Relaxed crystal structures

TlCoS2 (R-3m), relaxed in r2SCAN:
{"group": "R-3m", "cell": {"a": 3.439, "c": 21.901}, "sites": [["Co", "3a", 0, 0, 0], ["Tl", "3b", 0, 0, 0.5], ["S", "6c", 0, 0, 0.2818]]}

CsCo2TaS6 (P-31m), relaxed in r2SCAN:
{"group": "P-31m", "cell": {"a": 5.762, "c": 8.511}, "sites": [["Ta", "1a", 0, 0, 0], ["Cs", "1b", 0, 0, 0.5], ["Co", "2c", "1/3", "2/3", 0], ["S", "6k", 0.3556, 0, 0.1567]]}

CsCo2TaSe6 (P-31m), relaxed in r2SCAN:
{"group": "P-31m", "cell": {"a": 6.06, "c": 8.812}, "sites": [["Ta", "1a", 0, 0, 0], ["Cs", "1b", 0, 0, 0.5], ["Co", "2c", "1/3", "2/3", 0], ["Se", "6k", 0.3553, 0, 0.1605]]}

CsCo2TaSe6 (Cm), relaxed in r2SCAN:
{"group": "Cm", "cell": {"a": 6.018, "b": 10.519, "c": 8.787, "beta": 90.93}, "sites": [["Ta", "2a", 0.06, 0, 0], ["Cs", "2a", -0.0503, 0, 0.5002], ["Co", "4b", 0.9934, 0.3366, 0.0021], ["Se", "2a", 0.3782, 0, 0.1803], ["Se", "2a", 0.6583, 0, 0.8568], ["Se", "4b", 0.1727, 0.183, 0.8346], ["Se", "4b", 0.8294, 0.1719, 0.1519]]}

CsCo2TaSe6 (Cm), no spin, relaxed in r2SCAN:
{"group": "Cm", "cell": {"a": 6.023, "b": 10.532, "c": 9.458, "beta": 111.66}, "sites": [["Ta", "2a", 0.94, 0, 0], ["Cs", "2a", 0.345, 0, 0.499], ["Co", "4b", 0.009, 0.337, 0.0025], ["Se", "2a", 0.7303, 0, 0.1802], ["Se", "2a", 0.2528, 0, 0.8579], ["Se", "4b", 0.7309, 0.1829, 0.8353], ["Se", "4b", 0.2632, 0.172, 0.1523]]}

CsCo2TaSe6 (Cm), no spin, relaxed in r2SCAN:
{"group": "Cm", "cell": {"a": 6.018, "b": 10.519, "c": 10.578, "beta": 123.86}, "sites": [["Ta", "2a", 0.94, 0, 0], ["Cs", "2a", 0.5493, 0, 0.5002], ["Co", "4b", 0.0088, 0.3366, 0.0021], ["Se", "2a", 0.8025, 0, 0.1802], ["Se", "2a", 0.198, 0, 0.8568], ["Se", "4b", 0.6613, 0.183, 0.8346], ["Se", "4b", 0.3231, 0.1719, 0.152]]}

CsCo2TaSe6 (C2), no spin, relaxed in r2SCAN:
{"group": "C2", "cell": {"a": 6.047, "b": 10.463, "c": 8.787, "beta": 89.26}, "sites": [["Ta", "2a", 0, 0.037, 0], ["Co", "2a", 0, 0.3288, 0], ["Co", "2a", 0, 0.6674, 0], ["Cs", "2b", 0, 0.9725, 0.5], ["Se", "4c", 0.3501, -0.0017, 0.1567], ["Se", "4c", 0.8099, 0.1868, 0.1763], ["Se", "4c", 0.8275, 0.8319, 0.1462]]}

CsCo2VS6 (Cm), relaxed in r2SCAN:
{"group": "Cm", "cell": {"a": 5.627, "b": 9.855, "c": 8.467, "beta": 91.03}, "sites": [["V", "2a", 0.068, 0, 0], ["Cs", "2a", 0.9492, 0, 0.4994], ["Co", "4b", 0.9965, 0.3375, 0.002], ["S", "2a", 0.3713, 0, 0.1715], ["S", "2a", 0.6704, 0, 0.8624], ["S", "4b", 0.1704, 0.1773, 0.8439], ["S", "4b", 0.8382, 0.1675, 0.1444]]}

CsCo2NbS6 (C2), relaxed in r2SCAN:
{"group": "C2", "cell": {"a": 5.734, "b": 9.988, "c": 8.474, "beta": 89.23}, "sites": [["Nb", "2a", 0, 0.037, 0], ["Co", "2a", 0, 0.3289, 0], ["Co", "2a", 0, 0.6658, 0], ["Cs", "2b", 0, 0.9687, 0.5], ["S", "4c", 0.3521, -0.003, 0.1533], ["S", "4c", 0.8091, 0.1876, 0.1719], ["S", "4c", 0.8269, 0.8292, 0.1436]]}

CsCo2NbSe6 (C2), relaxed in r2SCAN:
{"group": "C2", "cell": {"a": 6.02, "b": 10.468, "c": 8.779, "beta": 89.24}, "sites": [["Nb", "2a", 0, 0.039, 0], ["Co", "2a", 0, 0.326, 0], ["Co", "2a", 0, 0.6646, 0], ["Cs", "2b", 0, 0.9701, 0.5], ["Se", "4c", 0.3518, -0.0044, 0.1565], ["Se", "4c", 0.808, 0.187, 0.1781], ["Se", "4c", 0.8276, 0.8296, 0.1463]]}
